Relaxed surfaces of Al4AsP3 (Amm2)

Miller indices refer to the conventional cell with roughly a = 3.9 Å, b = 7.8 Å, c = 11.0 Å. A slab's termination, or an adsorbate's site, needn't be the most stable one. Unless it was free, the lattice is the bulk crystal's, which may come from another functional.

A (010) slab (12 Al, 3 As and 9 P atoms), relaxed in r2SCAN+rVV10 with the first 8 atoms held:
24
Lattice="3.9015 0 0 0 11.036 0 0 0 23.7111" pbc="T T F"
Al 0 0.05 10.862
P 1.951 1.424 10.862
Al 0 5.516 10.862
As 1.951 6.948 10.862
Al 1.951 2.828 12.777
P 0 4.185 12.817
Al 1.951 8.346 12.849
P 0 9.703 12.81
As 1.951 1.589 6.687
P 1.951 7.033 6.835
Al 0 0.398 7.378
Al 0 5.935 7.452
Al 1.951 8.326 8.807
Al 1.951 2.762 8.856
P 0 4.128 8.931
P 0 9.69 8.922
P 1.951 6.903 14.738
As 1.951 1.4 14.788
Al 0 5.544 14.805
Al 0 10.981 14.845
Al 1.951 3.259 16.313
Al 1.951 8.644 16.279
P 0 4.383 16.862
P 0 9.748 16.859

A (010) slab (12 Al, 3 As and 9 P atoms), relaxed in r2SCAN+rVV10:
24
Lattice="3.9015 0 0 0 11.036 0 0 0 25.6334" pbc="T T F"
P 0 4.204 6.819
Al 1.951 3.21 7.433
As 1.951 7.053 8.619
Al 0 5.627 8.782
P 1.951 1.343 8.915
Al 0 0.191 9.441
P 0 4.181 10.796
Al 1.951 8.075 10.77
Al 1.951 2.854 10.888
P 0 9.494 10.92
As 1.951 1.34 12.817
Al 0 5.468 12.817
P 1.951 6.84 12.817
Al 0 10.905 12.817
Al 1.951 2.854 14.745
P 0 9.494 14.714
P 0 4.181 14.838
Al 1.951 8.075 14.863
Al 0 0.191 16.192
P 1.951 1.343 16.719
Al 0 5.627 16.851
As 1.951 7.053 17.015
Al 1.951 3.21 18.2
P 0 4.204 18.814

A (100) slab (12 Al, 3 As and 9 P atoms), relaxed in r2SCAN+rVV10 with the first 8 atoms held:
24
Lattice="6.7583 0 0 -2.2523 6.3719 0 0 0 23.6737" pbc="T T F"
P 3.416 2.364 10.861
Al -1.091 3.117 10.861
As -1.085 5.546 10.861
Al 1.204 6.362 10.861
Al 6.757 0.001 12.812
P 0.04 2.366 12.812
Al 2.294 3.157 12.812
P 2.289 5.546 12.812
As -1.204 5.63 6.663
P 3.33 2.424 6.855
Al 3.13 0.193 7.416
Al 5.367 3.357 7.416
Al -2.207 6.34 8.799
P 0.068 2.343 8.927
Al 2.318 3.14 8.863
P 2.32 5.527 8.927
P 3.442 2.345 14.747
Al -1.061 3.092 14.824
As -1.057 5.527 14.777
Al 1.237 6.342 14.824
Al 6.472 0.202 16.334
Al 1.983 3.377 16.257
P -0.055 2.441 16.861
P 2.186 5.611 16.861

A (124) slab (24 Al, 6 As and 18 P atoms), relaxed in r2SCAN+rVV10 with the first 16 atoms held:
48
Lattice="7.8036 0 0 -0.0012 11.0359 0 0 0 23.7423" pbc="T T F"
Al 3.866 0 10.899
As 1.915 4.138 10.898
P 5.821 4.136 10.898
Al 3.902 5.518 10.862
Al 7.736 5.543 10.894
P 1.918 9.656 10.895
P 5.817 9.658 10.894
Al 7.772 11.01 10.93
P 3.87 1.379 12.846
P 7.769 1.381 12.845
Al 5.817 2.758 12.849
As 3.866 6.897 12.849
P 7.772 6.894 12.848
Al 1.883 8.302 12.845
Al 5.853 8.276 12.813
Al 1.92 2.733 12.88
As 5.798 9.453 6.703
P 1.926 4.073 6.842
P 5.811 4.068 6.875
P 1.938 9.496 6.862
Al 3.866 5.188 7.444
Al 7.787 10.605 7.377
Al 3.853 10.66 7.428
Al 7.773 5.155 7.472
Al 1.957 2.793 8.826
As 7.764 1.399 8.926
Al 5.781 2.823 8.879
Al 1.918 8.307 8.902
Al 5.819 8.312 8.89
P 3.875 1.397 8.952
P 3.873 6.949 8.965
P 7.766 6.944 8.971
P 1.91 4.166 14.783
P 5.825 4.163 14.777
Al 7.77 5.542 14.845
P 1.912 9.695 14.787
As 5.823 9.7 14.812
Al 0.006 0.074 14.871
Al 3.829 0.069 14.86
Al 3.867 5.51 14.897
Al 1.932 2.438 16.337
Al 5.802 2.405 16.308
Al 5.816 7.838 16.326
Al 1.92 7.891 16.278
P 3.859 1.295 16.88
P 3.849 6.755 16.902
P 7.789 6.752 16.871
As 7.777 1.253 17.039

A (113) slab (20 Al, 5 As and 15 P atoms), relaxed in r2SCAN+rVV10 with the first 16 atoms held:
40
Lattice="7.8036 0 0 -1.9518 8.5039 0 0 0 25.6343" pbc="T T F"
As 1.915 4.915 10.761
P 5.821 4.913 10.76
Al 3.902 6.267 11.042
Al -0.067 6.284 11.079
P -0.035 1.786 12.024
P 3.87 1.783 12.024
Al 5.817 3.125 12.344
Al 1.92 3.093 12.368
P -0.032 7.151 13.292
As 3.866 7.153 13.293
Al 0.001 0 13.574
Al 3.835 0.018 13.611
P 1.916 4.023 14.555
P 5.821 4.021 14.555
Al 3.87 5.331 14.9
Al -0.036 5.363 14.876
P 1.943 5.809 6.834
P 5.822 5.793 6.872
Al -0.016 6.663 7.702
Al 3.879 6.723 7.672
P 3.903 2.626 8.095
As -0.027 2.72 8.208
Al 2.038 3.993 8.355
Al 5.736 4.02 8.451
P -0.013 8.1 9.571
P 3.863 8.112 9.567
Al 3.873 0.996 9.722
Al -0.022 0.907 9.763
As -0.027 0.995 15.838
P 3.861 0.984 15.818
Al 5.771 2.342 16.234
Al 1.965 2.351 16.248
Al 5.818 7.44 16.943
Al 1.918 7.465 16.852
P -0.024 6.245 17.182
P 3.857 6.251 17.199
Al -0.049 4.113 18.173
Al 3.878 4.132 18.199
P 5.811 2.963 18.529
As 1.92 2.882 18.678
